Relaxed structures from a DFT study of the 180° domain wall on (10-10) in wurtzite Al0.954La0.046N

They can include metastable forms and reference structures, such as a clean host or a free molecule. Learned potentials proposed many of the starting structures, and made any amorphous part.

The alloy with the wall at one place (Al103La5N108), relaxed in r2SCAN+rVV10:
216
Lattice="10.074 0 0 0 9.4282 0 0.2005 1.565 24.5655" pbc="T T T"
Al 4.714 2.323 0.921
Al 4.758 8.546 0.929
N 7.573 8.566 0.866
La 10.011 8.556 0.856
N 2.805 2.337 0.956
N 7.831 2.276 0.979
Al 9.761 2.33 0.977
Al 9.73 5.345 1.01
Al 4.825 5.361 1.029
N 7.833 5.4 0.975
N 2.72 8.534 0.981
N 2.998 5.362 1.411
Al 7.17 0.712 1.807
N 5.261 0.75 1.765
N 5.325 6.967 1.807
Al 7.201 6.992 1.816
Al 2.302 0.794 1.911
N 0.309 3.841 1.862
N 5.391 3.794 1.892
Al 7.267 3.82 1.879
N 0.449 1.008 2.019
Al 2.218 3.807 1.996
N 0.463 6.669 2.018
Al 2.323 6.926 2.047
Al 4.778 0.719 3.589
N 7.882 0.74 3.607
N 7.897 6.943 3.614
Al 4.786 6.969 3.606
N 2.864 0.687 3.726
Al 9.774 0.788 3.703
Al 4.748 3.824 3.692
N 7.884 3.836 3.677
Al 9.799 3.833 3.706
Al 9.788 6.891 3.712
N 2.833 3.787 3.78
N 2.879 7.038 3.825
N 5.52 8.564 4.205
N 0.206 8.559 4.509
Al 7.362 8.558 4.468
Al 2.23 2.239 4.637
N 5.354 2.247 4.591
Al 7.272 2.268 4.569
N 0.337 5.376 4.641
Al 2.25 5.403 4.606
N 5.353 5.415 4.574
Al 7.273 5.404 4.559
Al 2.1 8.582 4.569
N 0.321 2.289 4.655
N 2.842 2.233 6.431
Al 4.759 2.311 6.428
N 7.888 2.298 6.371
Al 9.763 2.306 6.434
N 2.849 5.427 6.394
Al 4.762 5.356 6.418
N 7.89 5.371 6.357
Al 9.764 5.363 6.416
La 4.732 8.55 6.373
N 2.389 8.569 6.406
N 7.816 8.557 6.37
Al 9.784 8.558 6.399
Al 2.257 3.846 7.246
Al 2.081 6.937 7.232
N 0.18 0.73 7.324
Al 2.089 0.731 7.294
Al 7.366 0.752 7.314
N 0.332 3.841 7.293
N 5.334 3.835 7.278
Al 7.256 3.838 7.25
N 0.171 6.944 7.297
Al 7.379 6.921 7.298
N 5.49 0.96 7.432
N 5.503 6.709 7.411
N 7.385 3.841 9.146
N 2.394 3.87 9.103
N 2.334 6.944 9.078
Al 0.381 0.703 9.21
N 2.334 0.7 9.175
N 7.461 0.693 9.221
Al 0.465 3.844 9.175
Al 5.453 3.839 9.174
Al 5.547 6.919 9.233
Al 0.393 6.966 9.185
N 7.473 6.976 9.2
Al 5.534 0.747 9.254
Al 2.944 8.489 9.942
Al 2.953 2.322 9.974
Al 8.029 2.294 10.016
N 9.901 2.293 10.023
Al 2.963 5.419 10.003
Al 8.019 5.388 10.032
N 4.891 8.545 10.028
Al 8.045 8.544 10.034
N 9.911 8.545 10.028
N 4.872 2.283 10.113
N 4.866 5.393 10.08
N 9.922 5.39 10.06
N 2.233 2.535 11.682
N 2.251 8.285 11.666
Al 0.385 2.331 11.832
N 7.513 2.311 11.835
N 2.373 5.412 11.822
N 7.391 5.403 11.821
Al 0.399 8.492 11.829
Al 5.623 8.517 11.832
N 7.509 8.513 11.839
Al 5.625 2.312 11.862
Al 0.473 5.406 11.858
Al 5.484 5.399 11.863
Al 2.958 3.896 12.712
Al 8.026 3.881 12.734
Al 2.962 6.927 12.709
Al 8.025 6.937 12.726
N 4.89 6.995 12.733
N 4.884 3.827 12.757
N 9.912 3.875 12.771
N 9.914 6.947 12.763
La 2.997 10.124 12.768
N 5.339 10.12 12.75
Al 7.991 10.124 12.755
N 9.994 10.122 12.762
N 2.375 3.836 14.543
N 7.392 3.876 14.499
N 7.393 6.944 14.494
N 2.375 6.991 14.541
Al 5.485 6.981 14.544
Al 0.452 3.85 14.555
Al 5.484 3.843 14.556
Al 0.452 6.973 14.553
Al 5.626 10.121 14.601
N 7.522 10.123 14.63
Al 0.366 10.123 14.652
N 2.216 10.121 14.929
N 4.872 2.251 15.413
Al 8.008 2.361 15.424
Al 7.996 5.411 15.441
N 9.921 5.412 15.449
Al 8.007 8.457 15.424
N 4.87 8.565 15.416
Al 2.971 2.294 15.513
N 9.907 2.315 15.491
Al 2.97 5.415 15.458
N 4.885 5.415 15.466
Al 2.969 8.525 15.529
N 9.907 8.505 15.497
N 7.264 2.542 17.11
N 7.26 8.273 17.112
Al 0.586 2.313 17.242
Al 5.417 2.33 17.247
Al 0.443 5.412 17.244
N 2.478 2.344 17.297
N 2.357 5.417 17.264
Al 5.502 5.414 17.277
N 7.408 5.41 17.251
Al 0.585 8.513 17.253
N 2.478 8.48 17.328
Al 5.411 8.487 17.251
N 9.919 3.837 18.136
Al 7.992 3.896 18.147
N 9.923 6.983 18.145
N 0.277 10.132 18.13
Al 2.997 3.883 18.185
N 4.881 3.88 18.202
Al 2.986 6.932 18.223
N 4.87 6.942 18.214
Al 7.991 6.922 18.151
Al 2.962 10.14 18.164
N 4.961 10.123 18.192
La 8.016 10.123 18.204
N 2.362 3.833 19.945
Al 0.451 3.856 19.926
Al 0.437 6.965 19.944
Al 5.488 3.844 20.002
N 7.406 3.823 19.981
N 2.358 6.967 20.03
Al 5.474 6.973 20.012
N 7.393 6.987 19.983
Al 0.581 10.142 19.971
N 2.472 10.162 19.984
Al 5.404 10.127 20.098
N 7.252 10.134 20.374
N 9.881 8.55 20.737
N 9.932 2.296 20.792
N 9.891 5.406 20.841
Al 2.973 2.305 20.903
N 4.856 2.313 20.93
Al 2.973 5.356 20.866
N 4.903 5.409 20.933
Al 7.997 5.404 20.877
Al 2.969 8.586 20.868
Al 7.998 2.296 20.99
N 4.859 8.507 20.958
Al 7.974 8.528 20.962
Al 0.358 8.623 22.521
Al 0.459 2.296 22.595
N 2.251 5.116 22.554
Al 0.392 5.314 22.639
N 2.219 8.862 22.554
N 2.367 2.273 22.736
Al 5.498 2.298 22.721
Al 5.571 5.407 22.741
N 7.489 5.39 22.722
N 7.367 2.346 22.77
Al 5.546 8.507 22.757
N 7.431 8.489 22.761
N 9.747 10.17 23.19
Al 7.908 10.143 23.535
Al 2.999 3.792 23.599
N 9.953 3.79 23.615
N 4.926 3.859 23.595
Al 8.029 6.959 23.642
N 10.043 6.994 23.584
N 4.934 10.115 23.588
Al 3.03 10.185 23.565
Al 8.042 3.834 23.652
N 5.14 6.945 23.711
La 2.7 6.987 23.756

The alloy with the wall at one place (Al103La5N108), relaxed in r2SCAN+rVV10:
216
Lattice="10.074 0 0 0 9.4282 0 0.2005 1.565 24.5655" pbc="T T T"
Al 4.737 2.322 0.923
Al 4.78 8.546 0.931
N 7.599 8.566 0.869
La 10.037 8.556 0.856
N 2.829 2.336 0.963
N 7.854 2.275 0.983
Al 9.784 2.33 0.98
Al 9.75 5.344 1.014
Al 4.849 5.36 1.031
N 7.855 5.399 0.978
N 2.744 8.534 0.988
N 3.025 5.363 1.421
N 5.288 0.75 1.766
Al 7.197 0.711 1.811
N 5.352 6.967 1.806
Al 7.229 6.993 1.819
Al 2.328 0.793 1.92
N 0.336 3.841 1.864
N 5.417 3.793 1.893
Al 7.293 3.82 1.884
N 0.475 1.008 2.021
Al 2.246 3.806 2.004
N 0.49 6.667 2.019
Al 2.351 6.927 2.057
Al 4.81 0.719 3.589
N 7.916 0.739 3.608
N 7.931 6.941 3.615
Al 4.819 6.966 3.603
N 2.897 0.684 3.734
Al 9.807 0.788 3.705
Al 4.779 3.823 3.693
N 7.918 3.835 3.679
Al 9.832 3.833 3.709
Al 9.82 6.889 3.714
N 2.866 3.784 3.786
N 2.913 7.04 3.834
N 5.559 8.563 4.203
N 0.24 8.557 4.51
Al 7.404 8.557 4.475
N 5.391 2.247 4.591
Al 7.311 2.267 4.574
N 0.373 5.374 4.646
Al 2.289 5.402 4.619
N 5.391 5.415 4.574
Al 7.315 5.403 4.565
Al 2.131 8.581 4.584
Al 2.27 2.237 4.654
N 0.359 2.289 4.658
N 2.879 2.234 6.444
Al 4.81 2.309 6.424
N 7.924 2.292 6.373
Al 9.807 2.301 6.431
Al 4.812 5.349 6.41
N 2.884 5.42 6.4
N 7.928 5.374 6.361
Al 9.81 5.366 6.419
La 4.76 8.538 6.35
N 2.41 8.569 6.423
N 7.857 8.552 6.372
Al 9.851 8.556 6.399
N 0.252 0.735 7.347
Al 7.385 0.747 7.326
N 0.372 3.835 7.335
Al 2.281 3.846 7.283
N 5.4 3.833 7.297
Al 7.304 3.837 7.285
N 0.247 6.941 7.324
Al 2.136 6.933 7.286
Al 7.393 6.92 7.316
Al 2.142 0.73 7.352
N 5.542 6.703 7.443
N 5.528 0.944 7.451
N 2.891 3.873 9.047
N 2.882 6.942 9.011
N 2.876 0.7 9.129
N 7.945 0.699 9.144
Al 4.805 3.844 9.103
N 7.924 3.843 9.091
Al 9.84 3.841 9.132
Al 4.812 6.906 9.136
N 7.941 6.972 9.134
Al 9.826 6.972 9.15
Al 9.831 0.702 9.166
Al 4.822 0.755 9.157
Al 2.302 8.476 9.928
N 5.423 8.541 9.93
Al 2.293 2.345 9.953
N 5.433 2.306 10.015
Al 7.317 2.278 9.986
N 0.38 5.406 10.022
Al 2.293 5.407 9.988
Al 7.306 5.403 9.996
Al 7.318 8.547 9.971
N 0.376 8.553 10.046
N 0.369 2.271 10.06
N 5.391 5.376 10.061
N 3.023 2.578 11.639
N 3.039 8.22 11.607
Al 4.886 8.458 11.744
N 7.859 2.293 11.806
Al 4.874 2.367 11.789
N 2.869 5.405 11.805
Al 4.766 5.398 11.842
N 7.943 5.405 11.783
Al 9.833 5.408 11.822
N 7.851 8.53 11.795
Al 9.746 8.545 11.849
Al 9.75 2.277 11.861
N 0.335 3.833 12.7
Al 2.27 3.898 12.67
N 5.41 3.879 12.718
Al 7.312 3.876 12.668
Al 2.276 6.918 12.66
N 5.413 6.941 12.687
Al 7.314 6.942 12.657
N 0.337 6.991 12.693
La 2.451 10.104 12.696
N 5.312 10.117 12.666
Al 7.355 10.124 12.696
N 10.105 10.121 12.819
N 7.421 3.882 14.532
N 7.417 6.942 14.523
Al 0.419 3.838 14.592
N 2.355 3.835 14.58
Al 5.489 3.853 14.592
Al 0.421 6.989 14.589
N 2.357 6.995 14.575
Al 5.484 6.971 14.574
Al 5.471 10.121 14.591
N 7.386 10.123 14.606
Al 0.308 10.124 14.704
N 2.204 10.121 14.971
N 4.841 2.271 15.42
Al 7.962 2.342 15.407
Al 8.007 5.413 15.441
N 9.913 5.415 15.449
N 4.838 8.546 15.422
Al 7.96 8.477 15.408
Al 2.955 2.3 15.517
N 9.861 2.307 15.513
Al 2.962 5.416 15.454
N 4.872 5.415 15.472
Al 2.953 8.519 15.535
N 9.861 8.516 15.521
N 7.247 2.537 17.111
N 7.243 8.279 17.113
Al 0.576 2.314 17.258
N 2.465 2.349 17.308
Al 5.403 2.329 17.253
Al 0.441 5.413 17.252
N 2.352 5.418 17.27
Al 5.497 5.415 17.286
N 7.402 5.411 17.252
Al 0.574 8.514 17.27
N 2.464 8.476 17.34
Al 5.397 8.488 17.257
N 9.912 3.84 18.14
Al 7.983 3.893 18.143
Al 7.982 6.925 18.148
N 0.271 10.133 18.142
Al 2.99 3.886 18.191
N 4.875 3.881 18.208
Al 2.979 6.931 18.23
N 4.864 6.942 18.221
N 9.916 6.981 18.15
Al 2.948 10.14 18.168
N 4.948 10.124 18.194
La 8.007 10.123 18.203
Al 0.45 3.858 19.931
Al 0.437 6.964 19.95
N 2.361 3.834 19.953
Al 5.489 3.844 20.006
N 7.407 3.823 19.982
N 2.358 6.967 20.038
Al 5.475 6.973 20.016
N 7.394 6.988 19.985
Al 0.579 10.142 19.98
N 2.47 10.162 19.993
Al 5.403 10.127 20.1
N 7.253 10.134 20.376
N 9.885 8.549 20.744
N 9.935 2.298 20.798
N 9.894 5.406 20.847
Al 2.976 2.306 20.909
N 4.86 2.313 20.934
Al 2.978 5.356 20.874
N 4.908 5.41 20.938
Al 8 5.404 20.878
Al 2.972 8.586 20.875
Al 8.001 2.297 20.992
N 4.862 8.507 20.962
Al 7.978 8.529 20.965
Al 0.369 8.621 22.526
Al 0.469 2.296 22.599
N 2.263 5.117 22.563
Al 0.403 5.315 22.643
N 2.23 8.861 22.564
N 2.377 2.272 22.744
Al 5.51 2.298 22.723
Al 5.581 5.407 22.744
N 7.5 5.39 22.726
N 7.379 2.345 22.774
Al 5.557 8.507 22.759
N 7.442 8.489 22.765
N 9.76 10.169 23.193
Al 7.923 10.143 23.54
Al 3.013 3.792 23.606
N 9.966 3.791 23.619
N 4.94 3.859 23.597
Al 8.043 6.959 23.645
N 10.056 6.994 23.588
N 4.949 10.116 23.59
Al 3.045 10.185 23.571
Al 8.057 3.834 23.656
N 5.152 6.945 23.713
La 2.71 6.987 23.769

The alloy with the wall at one place (Al103La5N108), relaxed in r2SCAN+rVV10:
216
Lattice="10.074 0 0 0 9.4282 0 0.2005 1.565 24.5655" pbc="T T T"
Al 4.739 2.322 0.923
Al 4.783 8.546 0.931
N 7.602 8.565 0.871
La 10.039 8.555 0.86
N 2.83 2.335 0.96
N 7.859 2.274 0.985
Al 9.789 2.329 0.982
Al 9.757 5.344 1.015
Al 4.852 5.36 1.031
N 7.861 5.398 0.98
N 2.747 8.533 0.985
N 3.024 5.362 1.413
N 5.289 0.75 1.767
Al 7.199 0.711 1.812
N 5.354 6.966 1.808
Al 7.23 6.991 1.82
Al 2.33 0.792 1.918
N 0.338 3.84 1.867
N 5.418 3.793 1.895
Al 7.295 3.819 1.885
N 0.477 1.007 2.023
Al 2.247 3.807 2.002
N 0.492 6.667 2.022
Al 2.352 6.925 2.055
Al 4.808 0.719 3.59
N 7.913 0.739 3.61
N 7.928 6.94 3.617
Al 4.816 6.966 3.605
N 2.894 0.684 3.734
Al 9.803 0.788 3.706
Al 4.776 3.822 3.695
N 7.915 3.834 3.681
Al 9.829 3.832 3.71
Al 9.817 6.888 3.715
N 2.863 3.785 3.785
N 2.91 7.038 3.834
N 5.555 8.562 4.204
N 0.234 8.557 4.51
Al 7.399 8.556 4.477
N 5.386 2.246 4.594
Al 7.306 2.267 4.576
N 0.368 5.373 4.647
Al 2.284 5.401 4.622
N 5.386 5.415 4.577
Al 7.31 5.402 4.567
Al 2.126 8.58 4.584
Al 2.266 2.237 4.653
N 0.354 2.288 4.659
N 2.869 2.233 6.443
Al 4.801 2.309 6.428
N 7.913 2.292 6.376
Al 9.796 2.3 6.43
Al 4.803 5.35 6.415
N 2.875 5.419 6.405
N 7.919 5.374 6.364
Al 9.801 5.365 6.418
La 4.75 8.541 6.351
N 2.401 8.568 6.423
N 7.846 8.552 6.374
Al 9.84 8.556 6.398
N 0.237 0.734 7.346
Al 7.373 0.747 7.332
N 0.362 3.834 7.333
Al 2.272 3.844 7.287
N 5.388 3.833 7.302
Al 7.292 3.837 7.288
N 0.238 6.94 7.322
Al 2.127 6.935 7.29
Al 7.38 6.919 7.319
Al 2.128 0.729 7.351
N 5.529 6.706 7.447
N 5.515 0.945 7.458
N 2.869 6.944 9.019
N 2.855 0.699 9.122
Al 4.792 3.842 9.11
N 7.909 3.841 9.093
Al 9.825 3.84 9.126
N 2.879 3.869 9.054
Al 4.799 6.908 9.142
N 7.926 6.973 9.136
Al 9.811 6.971 9.143
N 7.925 0.698 9.153
Al 9.812 0.701 9.164
Al 4.798 0.754 9.162
Al 2.296 8.481 9.938
N 5.391 8.543 9.942
Al 2.287 2.339 9.963
N 5.4 2.303 10.028
Al 7.281 2.28 9.991
N 0.365 5.405 10.018
Al 2.28 5.406 9.986
Al 7.302 5.402 10.008
Al 7.282 8.543 9.975
N 0.361 8.55 10.04
N 0.355 2.272 10.054
N 5.387 5.376 10.062
N 3.017 8.269 11.633
N 3.001 2.529 11.665
Al 4.858 2.335 11.818
N 7.801 2.314 11.804
Al 9.683 2.305 11.818
N 2.863 5.404 11.791
Al 4.772 5.396 11.835
N 7.931 5.405 11.797
Al 9.837 5.408 11.819
Al 4.869 8.488 11.776
N 7.791 8.508 11.794
Al 9.678 8.515 11.806
N 0.351 3.822 12.713
Al 2.27 3.892 12.679
Al 7.292 3.881 12.71
Al 2.277 6.922 12.669
N 5.408 6.938 12.727
Al 7.292 6.936 12.701
N 0.353 7.003 12.706
La 2.201 10.102 12.7
N 5.34 10.117 12.709
Al 7.347 10.123 12.727
N 9.936 10.12 12.743
N 5.408 3.879 12.756
Al 9.839 3.829 14.533
N 2.873 3.856 14.498
Al 4.777 3.869 14.53
N 7.936 3.862 14.49
N 2.873 6.973 14.492
Al 4.779 6.954 14.513
N 7.936 6.96 14.483
Al 9.841 6.995 14.53
Al 4.834 10.121 14.573
N 7.805 10.122 14.632
Al 9.706 10.123 14.619
N 3.006 10.12 14.842
N 0.398 2.26 15.394
Al 2.368 2.3 15.443
N 5.332 2.304 15.374
Al 7.232 2.354 15.352
N 0.354 5.413 15.382
Al 2.278 5.415 15.385
N 5.392 5.415 15.423
Al 7.335 5.412 15.402
N 5.33 8.511 15.374
Al 7.229 8.463 15.353
N 0.401 8.561 15.405
Al 2.372 8.518 15.462
N 7.286 2.555 17.169
N 7.28 8.259 17.172
Al 0.595 2.307 17.288
N 2.499 2.333 17.296
Al 5.412 2.344 17.274
Al 0.446 5.412 17.27
N 2.372 5.417 17.286
Al 5.515 5.415 17.32
N 7.437 5.41 17.297
Al 0.592 8.52 17.302
N 2.496 8.49 17.329
Al 5.405 8.473 17.276
N 9.934 3.836 18.135
N 9.937 6.985 18.145
N 0.259 10.133 18.143
Al 3.008 10.139 18.141
Al 3.009 3.881 18.169
N 4.883 3.885 18.216
Al 8.02 3.899 18.159
Al 2.998 6.934 18.209
N 4.872 6.938 18.228
Al 8.019 6.918 18.164
N 4.976 10.123 18.19
La 8.004 10.122 18.196
N 2.379 3.831 19.94
Al 0.473 3.856 19.934
Al 5.508 3.844 20.013
N 7.426 3.825 19.995
Al 0.459 6.964 19.953
N 2.376 6.968 20.026
Al 5.494 6.972 20.023
N 7.413 6.984 19.998
Al 0.593 10.142 19.979
N 2.487 10.161 19.968
Al 5.424 10.126 20.107
N 7.268 10.133 20.388
N 9.901 8.548 20.742
N 9.952 2.298 20.797
N 9.911 5.405 20.842
Al 2.99 2.302 20.897
N 4.873 2.311 20.933
Al 2.992 5.355 20.862
N 4.922 5.409 20.94
Al 8.015 5.404 20.887
Al 2.985 8.588 20.863
Al 8.016 2.295 20.996
N 4.876 8.507 20.961
Al 7.993 8.529 20.968
Al 0.381 8.622 22.526
Al 0.482 2.296 22.6
N 2.274 5.116 22.553
Al 0.416 5.314 22.643
N 2.242 8.863 22.552
N 2.39 2.272 22.736
Al 5.521 2.297 22.724
Al 5.594 5.406 22.746
N 7.513 5.389 22.732
N 7.39 2.345 22.778
Al 5.57 8.507 22.761
N 7.454 8.488 22.769
N 9.771 10.169 23.194
Al 7.932 10.143 23.541
Al 3.022 3.791 23.6
N 9.978 3.79 23.62
N 4.949 3.858 23.597
Al 8.053 6.959 23.648
N 10.068 6.994 23.588
N 4.958 10.114 23.59
Al 3.053 10.185 23.566
Al 8.067 3.833 23.659
N 5.164 6.944 23.714
La 2.726 6.987 23.756
